Relaxed structures from a DFT study of randomly placed W vacancies in WC (P-6m2); 11.8 per 100 lattice sites, or 24% of the W sites

They can include metastable forms, forms that only their symmetry keeps from distorting, and reference structures, such as a clean host or a free molecule. Many lattices were held, and may come from another functional. Learned potentials proposed many of the starting structures, and made any amorphous part.

A periodic cell (102 C and 78 W atoms), relaxed in PBEsol with the lattice free:
180
Lattice="-5.8774 10.0992 -2.8144 -5.7866 0.0043 11.0814 10.1224 7.4558 5.5409" pbc="T T T"
C -2.996 6.712 -1.381
C -4.54 9.197 -1.406
W -3.075 10.074 -0.162
W -1.469 2.557 -0.119
W -5.929 10.078 -0.072
W -1.629 12.607 -0.056
W -4.488 7.556 -0.031
W -1.486 7.637 0.001
W -2.997 5.076 0.119
C -4.492 9.232 1.247
C -0.035 1.685 1.326
C -1.437 4.176 1.298
C -2.931 6.877 1.325
C -7.341 9.24 1.333
C -3.003 11.725 1.329
C 1.325 14.5 1.267
C 1.335 4.176 1.426
C -1.674 9.336 1.429
C 1.319 9.406 1.432
C -1.733 10.832 1.376
C -0.196 6.7 1.453
W 4.377 7.602 2.648
W 2.765 15.034 2.564
W -1.471 2.53 2.737
W 1.411 2.499 2.744
W 2.828 5.044 2.714
W 1.397 7.568 2.671
W -5.848 10.073 2.738
W -0.144 10.067 2.695
W 4.284 12.538 2.716
W -0.087 4.995 2.755
W -1.505 7.631 2.79
W -4.358 7.665 2.756
W 2.802 10.089 2.757
W -1.61 12.578 2.767
C -0.353 11.597 4.04
C 4.193 14.244 4.012
C -2.845 1.598 4.075
C -4.382 4.239 4.101
C 4.265 4.158 4.145
C 0.028 6.632 4.103
C -5.788 6.8 4.112
C -7.316 9.267 4.149
C 4.377 10.84 4.113
C -5.887 11.774 4.131
C -3.012 12.096 4.146
C 1.325 14.486 4.086
C 2.762 16.723 4.063
C -0.015 1.658 4.156
C -1.423 4.125 4.189
C 1.42 4.175 4.155
C 5.638 6.645 4.201
C 2.853 6.724 4.157
C -2.87 6.899 4.246
C -4.605 9.166 4.154
C 1.322 9.196 4.187
C 4.215 9.302 4.205
C 5.595 11.703 4.24
C -1.543 14.238 4.155
C -0.123 8.843 4.341
C 7.149 9.17 4.33
W -2.946 4.994 5.449
W 7.21 7.474 5.396
W 2.794 15.01 5.432
W -0.068 15.113 5.436
W -1.473 2.462 5.534
W -0.036 4.97 5.542
W 5.748 4.976 5.511
W -5.802 5.168 5.53
W -7.278 7.603 5.544
W -1.442 12.507 5.492
W -4.404 12.644 5.548
W -2.867 0.022 5.559
W 1.418 2.491 5.564
W 2.846 5.036 5.62
W 1.41 7.528 5.588
W -4.356 7.646 5.584
W -1.386 7.553 5.593
W 4.29 7.557 5.589
W 5.776 10.04 5.572
W -8.754 10.095 5.61
W -5.841 10.1 5.573
W 2.762 10.04 5.692
C 0.133 13.371 6.72
C -1.462 4.123 6.839
C -4.479 4.159 6.786
C 5.811 6.657 6.831
C -1.897 9.008 6.839
C -2.946 11.8 6.84
C 1.377 4.162 6.906
C -2.912 6.598 6.942
C 2.868 6.735 6.916
C -7.246 9.241 6.902
C 4.283 9.28 6.896
C 1.343 14.223 6.884
C -2.823 1.617 6.998
C -0.022 6.663 6.975
C -5.822 6.807 6.97
C 7.196 9.171 6.963
C 2.854 11.621 7.009
C 5.803 11.651 7.047
C -5.867 11.773 6.961
C -0.101 11.99 6.962
C 4.276 14.28 6.951
C 1.515 9.087 7.072
C -4.527 9.235 7.062
W -4.39 2.541 8.178
W -2.95 10.131 8.171
W 4.319 12.54 8.221
W -1.468 2.542 8.303
W -0.012 4.952 8.322
W -5.878 5.085 8.307
C -2.816 6.371 8.332
W 7.211 7.44 8.27
W -7.343 7.608 8.326
W 1.41 12.446 8.285
W -4.376 12.61 8.299
W 2.817 15.043 8.277
W -0.045 15.058 8.316
W 1.61 7.491 8.381
W -1.353 7.699 8.388
W 2.841 10.006 8.413
W 5.736 10.015 8.397
W -5.941 10.138 8.432
W -4.447 7.639 8.453
C 3.341 8.024 9.338
C -1.233 14.003 9.549
C -2.944 1.802 9.608
C -4.673 4.059 9.624
C -5.946 6.703 9.646
C 4.276 9.056 9.628
C -4.433 9.324 9.605
C -5.743 1.618 9.69
C -1.354 4.121 9.695
C 5.845 6.534 9.731
C 0.269 6.585 9.677
C -7.301 9.217 9.729
C -1.688 9.225 9.701
C -3.03 11.686 9.689
C -0.024 11.693 9.733
C 2.901 11.695 9.736
C -8.816 11.865 9.663
C -5.9 11.898 9.702
C 1.424 14.193 9.674
C -0.027 16.692 9.715
C 1.263 4.09 9.806
C -7.324 4.351 9.782
C -5.487 13.258 9.968
C 1.488 9.138 10.072
W -0.27 10.073 10.948
W -4.346 2.561 11.004
W -0.123 4.949 11.043
W 4.439 7.477 11.043
W -3.119 10.081 11.027
W -1.584 12.584 10.959
W -0.074 15.008 11.046
W -1.514 2.542 11.061
W -5.822 5.082 11.074
W 1.389 12.538 11.089
W 3.172 10.058 11.245
W 1.479 7.256 11.326
C 1.411 9.23 11.697
C 3.087 6.513 12.194
C 4.535 8.973 12.402
C -0.113 11.785 12.361
C 2.843 11.809 12.439
C -1.454 14.165 12.432
C -0.203 16.677 12.357
C -1.541 4.185 12.485
C -1.59 9.329 12.482
C -2.808 11.627 12.52
C 1.371 14.195 12.471
C 0.083 6.542 12.571
C -2.873 6.796 12.663
W 4.255 7.391 13.821
W -0.101 15.053 13.806
W -1.527 17.546 13.766
W -0.029 4.94 13.855
W 1.355 12.462 13.879
C 2.919 6.655 15.249

A periodic cell (102 C and 78 W atoms), relaxed in PBEsol with the lattice free:
180
Lattice="-7.2675 7.6052 5.5538 -10.1035 -7.5511 -2.7575 1.4434 -7.5438 11.0111" pbc="T T T"
C -7.181 -5.81 -1.368
C -10.015 -5.678 -1.208
W -5.714 -4.983 -0.019
W -4.323 -2.506 -0.02
W -11.553 -5.089 0.133
W -8.617 -4.901 0.144
C -7.092 -5.877 1.327
C -2.91 -3.35 1.334
C -4.61 -0.947 1.346
C -10.234 -0.832 1.258
C -7.205 -0.826 1.282
C -8.598 -8.272 1.434
C -5.657 -3.367 1.434
C -8.751 -3.229 1.377
C -10.055 -5.738 1.498
C -11.357 -3.491 1.465
W -7.217 -2.41 2.602
W -4.239 -2.457 2.744
W -10.17 -2.395 2.73
W -11.633 0.027 2.705
W -5.781 0.076 2.691
W -7.183 -7.518 2.83
W -5.755 -5.006 2.76
W -2.858 -5.002 2.767
W -14.501 0.124 2.753
W -9.9 -7.254 2.85
W -11.528 -4.938 2.936
C -11.468 -8.357 3.915
C -8.666 -2.992 4.015
C -5.886 3.263 4.008
C -5.831 -8.451 4.086
C -4.32 -5.807 4.095
C -5.744 -3.288 4.091
C -7.16 -0.785 4.114
C -13.047 -0.685 4.14
C -11.558 1.737 4.11
C -5.776 1.834 4.093
C -7.007 -5.989 4.205
C -2.888 -3.41 4.219
C -15.745 -0.867 4.166
C -10.23 -0.778 4.161
C -4.336 -0.733 4.152
C -8.687 1.793 4.178
C -10.067 4.235 4.176
C -7.128 4.244 4.227
C -8.652 -8.218 4.325
C -13.075 -5.706 4.277
C -14.584 -3.352 4.31
C -11.536 -3.343 4.294
C -10.408 -5.935 4.4
C -2.878 1.851 4.373
C -1.335 -0.843 5.028
C -12.021 -8.631 5.141
W -8.675 -10.105 5.398
W -7.24 -2.473 5.436
W -8.69 0.068 5.408
W -5.756 -10.005 5.54
W -2.921 -5.095 5.531
W -5.777 -4.988 5.522
W -4.313 -2.481 5.497
W -13.05 -2.384 5.457
W -10.117 -2.442 5.496
W -11.587 0.089 5.531
W -5.786 0.099 5.479
W -7.289 2.536 5.539
W -10.137 2.579 5.548
W -10.182 -7.556 5.63
W -1.33 -2.746 5.598
W -14.485 0.109 5.552
W -3.002 0.173 5.599
W -4.356 2.637 5.602
W -7.161 -7.547 5.689
W -14.458 -4.919 5.724
W -16.012 -2.384 5.732
W -8.673 5.067 5.661
W -5.758 5.089 5.682
W -11.667 -4.961 5.783
C -8.518 -13.408 6.801
C -8.74 -8.467 6.813
C -2.917 -3.429 6.815
C -14.487 -3.142 6.847
C -11.607 -3.132 6.844
C -7.233 -0.786 6.837
C -4.387 -0.795 6.83
C -9.863 -11.157 6.944
C -7.22 -10.914 6.877
C -10.194 -5.912 6.919
C -1.412 -5.936 6.901
C -7.21 -5.796 6.895
C 0.008 -3.512 6.916
C -5.755 -3.287 6.877
C -8.688 -3.231 6.933
C -10.132 -0.761 6.903
C -8.702 1.711 6.919
C -7.21 4.234 6.905
C -5.784 -8.467 6.958
C -4.363 -5.751 6.961
C -13.018 -0.753 6.954
C -11.564 1.746 6.961
C -5.744 1.737 6.951
C -13.017 -5.064 7.66
W -4.332 -7.548 8.129
W -8.739 -5.066 8.089
W -8.746 -10.053 8.222
W -7.209 -2.465 8.249
W -10.019 -12.879 8.329
W -7.184 -12.559 8.268
W 0.06 -5.097 8.303
W -5.804 -4.966 8.271
W -2.864 -4.992 8.331
W -13.074 -2.541 8.291
W -10.134 -2.446 8.271
W -4.139 -2.402 8.285
W -8.675 0.034 8.272
W -5.763 0.011 8.287
W -7.246 2.545 8.322
W -5.772 -10.061 8.375
W -1.404 -7.592 8.357
W -11.572 0.059 8.382
C -12.999 -5.066 8.976
C -2.967 -8.425 9.543
C -5.777 -8.335 9.539
C -9.833 -11.239 9.637
C -7.303 -10.878 9.601
C -4.243 -10.936 9.575
C -8.867 -8.472 9.638
C -4.362 -5.877 9.593
C -10.162 -5.823 9.557
C -1.426 -5.844 9.615
C -8.682 -3.334 9.586
C -10.049 -0.839 9.629
C -5.863 1.649 9.646
C -7.437 4.127 9.621
C -7.242 -5.8 9.661
C -3.056 -3.489 9.696
C -5.76 -3.323 9.657
C -14.451 -3.21 9.745
C -11.587 -3.159 9.727
C -4.503 -0.9 9.652
C -7.223 -0.809 9.665
C -8.686 1.692 9.698
W -11.612 -4.945 10.844
C -0.083 -7.931 10.863
W -7.235 -7.566 10.944
W -4.371 -7.578 10.939
W -10.09 -7.45 10.857
W -14.405 -4.955 10.929
W -8.704 -5.027 10.929
W -8.787 -10.095 11.01
W -10.087 -2.453 11.03
W -7.204 -2.483 11.038
W -5.815 -5.024 11.095
W -4.319 -2.517 11.06
W -8.679 0.001 11.082
W -5.754 -0.001 11.067
W -7.183 2.475 11.083
W -2.854 -5.065 11.183
C -12.8 -8.844 12.03
C -11.605 -8.258 12.228
C -7.323 -5.951 12.284
C -4.377 -5.954 12.315
C -10.127 -5.845 12.342
C -14.195 -8.464 12.357
C -13.024 -5.713 12.359
C -8.638 -3.367 12.422
C -11.546 -3.317 12.369
C -5.779 -3.312 12.385
C -4.47 -0.94 12.429
C -1.451 -5.566 12.503
C -3.157 -3.616 12.528
C -10.028 -0.83 12.471
C -7.199 -0.823 12.471
C -5.808 1.614 12.486
W -11.552 -4.969 13.734
W -8.557 -5.085 13.754
W -10.098 -2.49 13.79
W -7.16 -2.522 13.825
W -4.248 -2.529 13.793
W -5.65 -0.004 13.833
C -7.113 -0.831 15.173
